Relaxed structures: OsTlOCl4

In a sheet of OsTlOCl4, one O atom in 4 was replaced by N, P or As. All runs used one cell of 28 atoms, in which the atoms and the in-plane lattice relaxed.

A sheet of OsTlOCl4, relaxed in r2SCAN:
28
Lattice="-7.3455 7.3657 0 -7.3455 -7.3657 0 0 0 16.3951" pbc="T T F"
Cl -12.704 -1.841 6.56
Cl -9.332 -1.841 6.56
Cl -5.359 -1.841 6.56
Cl -1.987 -1.841 6.56
Cl -12.704 1.841 6.56
Cl -9.332 1.841 6.56
Cl -5.359 1.841 6.56
Cl -1.987 1.841 6.56
Tl -7.345 -3.683 8.198
O -3.673 -3.683 8.198
Os -11.018 -1.841 8.198
Os -3.673 -1.841 8.198
O -11.018 0 8.198
Tl -7.345 0 8.198
O -3.673 0 8.198
Tl 0 0 8.198
Os -11.018 1.841 8.198
Os -3.673 1.841 8.198
Tl -7.345 3.683 8.198
O -3.673 3.683 8.198
Cl -12.704 -1.841 9.835
Cl -9.332 -1.841 9.835
Cl -5.359 -1.841 9.835
Cl -1.987 -1.841 9.835
Cl -12.704 1.841 9.835
Cl -9.332 1.841 9.835
Cl -5.359 1.841 9.835
Cl -1.987 1.841 9.835

A sheet of OsTlOCl4, relaxed in PBEsol:
28
Lattice="-7.2411 7.3539 0 -7.2411 -7.3539 0 0 0 16.3951" pbc="T T F"
Cl -12.549 -1.838 6.581
Cl -9.174 -1.838 6.581
Cl -5.308 -1.838 6.581
Cl -1.933 -1.838 6.581
Cl -12.549 1.838 6.581
Cl -9.174 1.838 6.581
Cl -5.308 1.838 6.581
Cl -1.933 1.838 6.581
Tl -7.241 -3.677 8.198
O -3.621 -3.677 8.198
Os -10.862 -1.838 8.198
Os -3.621 -1.838 8.198
O -10.862 0 8.198
Tl -7.241 0 8.198
O -3.621 0 8.198
Tl 0 0 8.198
Os -10.862 1.838 8.198
Os -3.621 1.838 8.198
Tl -7.241 3.677 8.198
O -3.621 3.677 8.198
Cl -12.549 -1.838 9.814
Cl -9.174 -1.838 9.814
Cl -5.308 -1.838 9.814
Cl -1.933 -1.838 9.814
Cl -12.549 1.838 9.814
Cl -9.174 1.838 9.814
Cl -5.308 1.838 9.814
Cl -1.933 1.838 9.814

A sheet of OsTlOCl4, relaxed in r2SCAN+SOC:
28
Lattice="-7.3802 7.3747 0 -7.3802 -7.3747 0 0 0 16.3951" pbc="T T F"
Cl -12.751 -1.844 6.555
Cl -9.39 -1.844 6.555
Cl -5.37 -1.844 6.555
Cl -2.01 -1.844 6.555
Cl -12.751 1.844 6.555
Cl -9.39 1.844 6.555
Cl -5.37 1.844 6.555
Cl -2.01 1.844 6.555
Tl -7.38 -3.687 8.198
O -3.69 -3.687 8.198
Os -11.07 -1.844 8.198
Os -3.69 -1.844 8.198
O -11.07 0 8.198
Tl -7.38 0 8.198
O -3.69 0 8.198
Tl 0 0 8.198
Os -11.07 1.844 8.198
Os -3.69 1.844 8.198
Tl -7.38 3.687 8.198
O -3.69 3.687 8.198
Cl -12.751 -1.844 9.84
Cl -9.39 -1.844 9.84
Cl -5.37 -1.844 9.84
Cl -2.01 -1.844 9.84
Cl -12.751 1.844 9.84
Cl -9.39 1.844 9.84
Cl -5.37 1.844 9.84
Cl -2.01 1.844 9.84

A sheet of OsTlOCl4, relaxed in HSE06:
28
Lattice="-7.4259 7.319 0 -7.4259 -7.319 0 0 0 16.3951" pbc="T T F"
Cl -12.824 -1.83 6.57
Cl -9.454 -1.83 6.57
Cl -5.398 -1.83 6.57
Cl -2.028 -1.83 6.57
Cl -12.824 1.83 6.57
Cl -9.454 1.83 6.57
Cl -5.398 1.83 6.57
Cl -2.028 1.83 6.57
Tl -7.426 -3.659 8.198
O -3.713 -3.659 8.198
Os -11.139 -1.83 8.198
Os -3.713 -1.83 8.198
O -11.139 0 8.198
Tl -7.426 0 8.198
O -3.713 0 8.198
Tl 0 0 8.198
Os -11.139 1.83 8.198
Os -3.713 1.83 8.198
Tl -7.426 3.659 8.198
O -3.713 3.659 8.198
Cl -12.824 -1.83 9.825
Cl -9.454 -1.83 9.825
Cl -5.398 -1.83 9.825
Cl -2.028 -1.83 9.825
Cl -12.824 1.83 9.825
Cl -9.454 1.83 9.825
Cl -5.398 1.83 9.825
Cl -2.028 1.83 9.825

A sheet of OsTlOCl4, relaxed in HSE12s+SOC:
28
Lattice="-7.5934 7.3344 0 -7.5934 -7.3344 0 0 0 16.3951" pbc="T T F"
Cl -13.045 -1.834 6.558
Cl -9.735 -1.834 6.558
Cl -5.452 -1.834 6.558
Cl -2.142 -1.834 6.558
Cl -13.045 1.834 6.558
Cl -9.735 1.834 6.558
Cl -5.452 1.834 6.558
Cl -2.142 1.834 6.558
Tl -7.593 -3.667 8.198
O -3.797 -3.667 8.198
Os -11.39 -1.834 8.198
Os -3.797 -1.834 8.198
O -11.39 0 8.198
Tl -7.593 0 8.198
O -3.797 0 8.198
Tl 0 0 8.198
Os -11.39 1.834 8.198
Os -3.797 1.834 8.198
Tl -7.593 3.667 8.198
O -3.797 3.667 8.198
Cl -13.045 -1.834 9.837
Cl -9.735 -1.834 9.837
Cl -5.452 -1.834 9.837
Cl -2.142 -1.834 9.837
Cl -13.045 1.834 9.837
Cl -9.735 1.834 9.837
Cl -5.452 1.834 9.837
Cl -2.142 1.834 9.837

N substituting for O in a sheet of OsTlOCl4, 1 in 4, relaxed in r2SCAN:
28
Lattice="-7.3595 7.4103 0 -7.3595 -7.4103 0 0 0 16.3951" pbc="T T F"
Cl -12.721 -1.893 6.559
Cl -9.357 -1.893 6.559
Cl -5.359 -1.808 6.555
Cl -2 -1.808 6.555
Cl -5.359 1.808 6.555
Cl -2 1.808 6.555
Cl -12.721 1.893 6.559
Cl -9.357 1.893 6.559
Tl -7.359 -3.705 8.198
O -3.68 -3.643 8.198
Os -3.68 -1.859 8.198
Os -11.039 -1.771 8.198
Tl -14.685 0 8.198
N -11.039 0 8.198
Tl -7.394 0 8.198
O -3.68 0 8.198
Os -11.039 1.771 8.198
Os -3.68 1.859 8.198
O -3.68 3.643 8.198
Tl -7.359 3.705 8.198
Cl -12.721 -1.893 9.836
Cl -9.357 -1.893 9.836
Cl -5.359 -1.808 9.84
Cl -2 -1.808 9.84
Cl -5.359 1.808 9.84
Cl -2 1.808 9.84
Cl -12.721 1.893 9.836
Cl -9.357 1.893 9.836

N substituting for O in a sheet of OsTlOCl4, 1 in 4, relaxed in PBEsol:
28
Lattice="-7.2098 7.3819 0 -7.2098 -7.3819 0 0 0 16.3951" pbc="T T F"
Cl -12.503 -1.867 6.579
Cl -9.127 -1.867 6.579
Cl -5.29 -1.824 6.579
Cl -1.92 -1.824 6.579
Cl -5.29 1.824 6.579
Cl -1.92 1.824 6.579
Cl -12.503 1.867 6.579
Cl -9.127 1.867 6.579
Tl -7.21 -3.691 8.198
O -3.605 -3.658 8.198
Os -10.815 -1.783 8.198
Os -3.605 -1.846 8.198
Tl -14.401 0 8.198
N -10.815 0 8.198
Tl -7.229 0 8.198
O -3.605 0 8.198
Os -10.815 1.783 8.198
Os -3.605 1.846 8.198
Tl -7.21 3.691 8.198
O -3.605 3.658 8.198
Cl -12.503 -1.867 9.816
Cl -9.127 -1.867 9.816
Cl -5.29 -1.824 9.816
Cl -1.92 -1.824 9.816
Cl -5.29 1.824 9.816
Cl -1.92 1.824 9.816
Cl -12.503 1.867 9.816
Cl -9.127 1.867 9.816

N substituting for O in a sheet of OsTlOCl4, 1 in 4, relaxed in HSE06:
28
Lattice="-7.6252 7.4395 0 -7.6252 -7.4395 0 0 0 16.3951" pbc="T T F"
Cl -13.11 -1.94 6.559
Cl -9.766 -1.94 6.559
Cl -5.461 -1.743 6.557
Cl -2.164 -1.743 6.557
Cl -5.461 1.743 6.557
Cl -2.164 1.743 6.557
Cl -13.11 1.94 6.559
Cl -9.766 1.94 6.559
Tl -7.625 -3.72 8.198
O -3.813 -3.583 8.198
Os -3.813 -1.872 8.198
Os -11.438 -1.744 8.198
Tl -15.036 0 8.198
N -11.438 0 8.198
Tl -7.84 0 8.198
O -3.813 0 8.198
Os -11.438 1.744 8.198
Os -3.813 1.872 8.198
O -3.813 3.583 8.198
Tl -7.625 3.72 8.198
Cl -13.11 -1.94 9.836
Cl -9.766 -1.94 9.836
Cl -5.461 -1.743 9.838
Cl -2.164 -1.743 9.838
Cl -5.461 1.743 9.838
Cl -2.164 1.743 9.838
Cl -13.11 1.94 9.836
Cl -9.766 1.94 9.836

N substituting for O in a sheet of OsTlOCl4, 1 in 4, relaxed in HSE12s+SOC:
28
Lattice="-7.5917 7.3829 0 -7.5917 -7.3829 0 0 0 16.3951" pbc="T T F"
Cl -13.039 -1.897 6.56
Cl -9.736 -1.897 6.56
Cl -5.454 -1.783 6.557
Cl -2.137 -1.783 6.557
Cl -5.454 1.783 6.557
Cl -2.137 1.783 6.557
Cl -13.039 1.897 6.56
Cl -9.736 1.897 6.56
Tl -7.592 -3.691 8.198
O -3.796 -3.596 8.198
Os -11.387 -1.757 8.198
Os -3.796 -1.847 8.198
Tl -15.153 0 8.198
N -11.387 0 8.198
Tl -7.622 0 8.198
O -3.796 0 8.198
Os -11.387 1.757 8.198
Os -3.796 1.847 8.198
O -3.796 3.596 8.198
Tl -7.592 3.691 8.198
Cl -13.039 -1.897 9.835
Cl -9.736 -1.897 9.835
Cl -5.454 -1.783 9.838
Cl -2.137 -1.783 9.838
Cl -5.454 1.783 9.838
Cl -2.137 1.783 9.838
Cl -13.039 1.897 9.835
Cl -9.736 1.897 9.835

P substituting for O in a sheet of OsTlOCl4, 1 in 4, relaxed in r2SCAN:
28
Lattice="-7.2836 7.7881 0 -7.2836 -7.7881 0 0 0 16.3951" pbc="T T F"
Cl -5.319 -5.517 6.551
Cl -9.248 -2.271 6.551
Cl -5.337 -1.802 6.565
Cl -1.947 -1.802 6.565
Cl -5.337 1.802 6.565
Cl -1.947 1.802 6.565
Cl -9.248 2.271 6.551
Cl -5.319 5.517 6.551
Tl -7.284 -3.894 8.198
O -3.642 -3.629 8.198
Os -10.925 -2.099 8.198
Os -3.642 -1.862 8.198
Tl -14.498 0 8.198
P -10.925 0 8.198
Tl -7.352 0 8.198
O -3.642 0 8.198
Os -3.642 1.862 8.198
Os -10.925 2.099 8.198
O -3.642 3.629 8.198
Tl -7.284 3.894 8.198
Cl -5.319 -5.517 9.844
Cl -9.248 -2.271 9.844
Cl -5.337 -1.802 9.83
Cl -1.947 -1.802 9.83
Cl -5.337 1.802 9.83
Cl -1.947 1.802 9.83
Cl -9.248 2.271 9.844
Cl -5.319 5.517 9.844

P substituting for O in a sheet of OsTlOCl4, 1 in 4, relaxed in PBEsol:
28
Lattice="-7.103 7.7498 0 -7.103 -7.7498 0 0 0 16.3951" pbc="T T F"
Cl -5.234 -5.488 6.572
Cl -8.972 -2.262 6.572
Cl -5.256 -1.822 6.594
Cl -1.847 -1.822 6.594
Cl -5.256 1.822 6.594
Cl -1.847 1.822 6.594
Cl -8.972 2.262 6.572
Cl -5.234 5.488 6.572
Tl -7.103 -3.875 8.198
O -3.551 -3.644 8.198
Os -10.654 -2.131 8.198
Os -3.551 -1.847 8.198
Tl -14.102 0 8.198
P -10.654 0 8.198
Tl -7.207 0 8.198
O -3.551 0 8.198
Os -3.551 1.847 8.198
Os -10.654 2.131 8.198
O -3.551 3.644 8.198
Tl -7.103 3.875 8.198
Cl -5.234 -5.488 9.823
Cl -8.972 -2.262 9.823
Cl -5.256 -1.822 9.801
Cl -1.847 -1.822 9.801
Cl -5.256 1.822 9.801
Cl -1.847 1.822 9.801
Cl -8.972 2.262 9.823
Cl -5.234 5.488 9.823

P substituting for O in a sheet of OsTlOCl4, 1 in 4, relaxed in HSE06:
28
Lattice="-7.4967 7.8295 0 -7.4967 -7.8295 0 0 0 16.3951" pbc="T T F"
Cl -5.419 -5.554 6.556
Cl -9.574 -2.275 6.556
Cl -5.414 -1.754 6.565
Cl -2.083 -1.754 6.565
Cl -5.414 1.754 6.565
Cl -2.083 1.754 6.565
Cl -9.574 2.275 6.556
Cl -5.419 5.554 6.556
Tl -7.497 -3.915 8.198
O -3.748 -3.58 8.198
Os -11.245 -2.065 8.198
Os -3.748 -1.871 8.198
Tl -14.861 0 8.198
P -11.245 0 8.198
Tl -7.629 0 8.198
O -3.748 0 8.198
Os -3.748 1.871 8.198
Os -11.245 2.065 8.198
O -3.748 3.58 8.198
Tl -7.497 3.915 8.198
Cl -5.419 -5.554 9.839
Cl -9.574 -2.275 9.839
Cl -5.414 -1.754 9.83
Cl -2.083 -1.754 9.83
Cl -5.414 1.754 9.83
Cl -2.083 1.754 9.83
Cl -9.574 2.275 9.839
Cl -5.419 5.554 9.839

P substituting for O in a sheet of OsTlOCl4, 1 in 4, relaxed in HSE12s+SOC:
28
Lattice="-7.3806 7.7491 0 -7.3806 -7.7491 0 0 0 16.3951" pbc="T T F"
Cl -5.351 -5.5 6.565
Cl -9.41 -2.249 6.565
Cl -5.374 -1.794 6.568
Cl -2.007 -1.794 6.568
Cl -5.374 1.794 6.568
Cl -2.007 1.794 6.568
Cl -9.41 2.249 6.565
Cl -5.351 5.5 6.565
Tl -7.381 -3.875 8.198
O -3.69 -3.594 8.198
Os -11.071 -2.102 8.198
Os -3.69 -1.844 8.198
P -11.071 0 8.198
Tl -7.364 0 8.198
O -3.69 0 8.198
Tl -0.017 0 8.198
Os -3.69 1.844 8.198
Os -11.071 2.102 8.198
O -3.69 3.594 8.198
Tl -7.381 3.875 8.198
Cl -5.351 -5.5 9.83
Cl -9.41 -2.249 9.83
Cl -5.374 -1.794 9.827
Cl -2.007 -1.794 9.827
Cl -5.374 1.794 9.827
Cl -2.007 1.794 9.827
Cl -9.41 2.249 9.83
Cl -5.351 5.5 9.83

As substituting for O in a sheet of OsTlOCl4, 1 in 4, relaxed in r2SCAN:
28
Lattice="-7.235 7.8561 0 -7.235 -7.8561 0 0 0 16.3951" pbc="T T F"
Cl -5.303 -5.507 6.55
Cl -9.167 -2.349 6.55
Cl -9.167 2.349 6.55
Cl -5.303 5.507 6.55
Cl -5.324 -1.811 6.572
Cl -1.911 -1.811 6.572
Cl -5.324 1.811 6.572
Cl -1.911 1.811 6.572
Tl -7.235 -3.928 8.198
O -3.617 -3.64 8.198
Os -10.852 -2.241 8.198
Os -3.617 -1.855 8.198
Tl -14.406 0 8.198
As -10.852 0 8.198
Tl -7.299 0 8.198
O -3.617 0 8.198
Os -3.617 1.855 8.198
Os -10.852 2.241 8.198
O -3.617 3.64 8.198
Tl -7.235 3.928 8.198
Cl -5.303 -5.507 9.845
Cl -9.167 -2.349 9.845
Cl -5.324 -1.811 9.823
Cl -1.911 -1.811 9.823
Cl -5.324 1.811 9.823
Cl -1.911 1.811 9.823
Cl -9.167 2.349 9.845
Cl -5.303 5.507 9.845

As substituting for O in a sheet of OsTlOCl4, 1 in 4, relaxed in PBEsol:
28
Lattice="-7.0743 7.8391 0 -7.0743 -7.8391 0 0 0 16.3951" pbc="T T F"
Cl -5.221 -5.493 6.571
Cl -8.927 -2.346 6.571
Cl -5.251 -1.824 6.599
Cl -1.824 -1.824 6.599
Cl -5.251 1.824 6.599
Cl -1.824 1.824 6.599
Cl -8.927 2.346 6.571
Cl -5.221 5.493 6.571
Tl -7.074 -3.92 8.198
O -3.537 -3.65 8.198
Os -10.612 -2.264 8.198
Os -3.537 -1.844 8.198
Tl -14.045 0 8.198
As -10.612 0 8.198
Tl -7.178 0 8.198
O -3.537 0 8.198
Os -3.537 1.844 8.198
Os -10.612 2.264 8.198
O -3.537 3.65 8.198
Tl -7.074 3.92 8.198
Cl -5.221 -5.493 9.824
Cl -8.927 -2.346 9.824
Cl -5.251 -1.824 9.796
Cl -1.824 -1.824 9.796
Cl -5.251 1.824 9.796
Cl -1.824 1.824 9.796
Cl -8.927 2.346 9.824
Cl -5.221 5.493 9.824

As substituting for O in a sheet of OsTlOCl4, 1 in 4, relaxed in r2SCAN+SOC:
28
Lattice="-7.2389 7.8703 0 -7.2389 -7.8703 0 0 0 16.3951" pbc="T T F"
Cl -5.301 -5.515 6.547
Cl -9.177 -2.355 6.547
Cl -9.177 2.355 6.547
Cl -5.301 5.515 6.547
Cl -5.323 -1.816 6.568
Cl -1.916 -1.816 6.568
Cl -5.323 1.816 6.568
Cl -1.916 1.816 6.568
Tl -7.239 -3.935 8.198
O -3.619 -3.647 8.198
Os -10.858 -2.244 8.198
Os -3.619 -1.855 8.198
Tl -14.445 0 8.198
As -10.858 0 8.198
Tl -7.272 0 8.198
O -3.619 0 8.198
Os -3.619 1.855 8.198
Os -10.858 2.244 8.198
O -3.619 3.647 8.198
Tl -7.239 3.935 8.198
Cl -5.301 -5.515 9.848
Cl -9.177 -2.355 9.848
Cl -5.323 -1.816 9.827
Cl -1.916 -1.816 9.827
Cl -5.323 1.816 9.827
Cl -1.916 1.816 9.827
Cl -9.177 2.355 9.848
Cl -5.301 5.515 9.848

As substituting for O in a sheet of OsTlOCl4, 1 in 4, relaxed in HSE06:
28
Lattice="-7.4457 7.8416 0 -7.4457 -7.8416 0 0 0 16.3951" pbc="T T F"
Cl -5.404 -5.502 6.554
Cl -9.488 -2.339 6.554
Cl -5.401 -1.762 6.568
Cl -2.045 -1.762 6.568
Cl -5.401 1.762 6.568
Cl -2.045 1.762 6.568
Cl -9.488 2.339 6.554
Cl -5.404 5.502 6.554
Tl -7.446 -3.921 8.198
O -3.723 -3.595 8.198
Os -11.169 -2.206 8.198
Os -3.723 -1.861 8.198
Tl -14.828 0 8.198
As -11.169 0 8.198
Tl -7.509 0 8.198
O -3.723 0 8.198
Os -3.723 1.861 8.198
Os -11.169 2.206 8.198
O -3.723 3.595 8.198
Tl -7.446 3.921 8.198
Cl -5.404 -5.502 9.841
Cl -9.488 -2.339 9.841
Cl -5.401 -1.762 9.827
Cl -2.045 -1.762 9.827
Cl -5.401 1.762 9.827
Cl -2.045 1.762 9.827
Cl -9.488 2.339 9.841
Cl -5.404 5.502 9.841

As substituting for O in a sheet of OsTlOCl4, 1 in 4, relaxed in HSE12s+SOC:
28
Lattice="-7.4134 7.8392 0 -7.4134 -7.8392 0 0 0 16.3951" pbc="T T F"
Cl -5.366 -5.508 6.555
Cl -9.461 -2.332 6.555
Cl -5.395 -1.799 6.571
Cl -2.018 -1.799 6.571
Cl -5.395 1.799 6.571
Cl -2.018 1.799 6.571
Cl -9.461 2.332 6.555
Cl -5.366 5.508 6.555
Tl -7.413 -3.92 8.198
O -3.707 -3.605 8.198
Os -11.12 -2.238 8.198
Os -3.707 -1.84 8.198
As -11.12 0 8.198
Tl -7.359 0 8.198
O -3.707 0 8.198
Tl -0.055 0 8.198
Os -3.707 1.84 8.198
Os -11.12 2.238 8.198
O -3.707 3.605 8.198
Tl -7.413 3.92 8.198
Cl -5.366 -5.508 9.84
Cl -9.461 -2.332 9.84
Cl -5.395 -1.799 9.824
Cl -2.018 -1.799 9.824
Cl -5.395 1.799 9.824
Cl -2.018 1.799 9.824
Cl -9.461 2.332 9.84
Cl -5.366 5.508 9.84
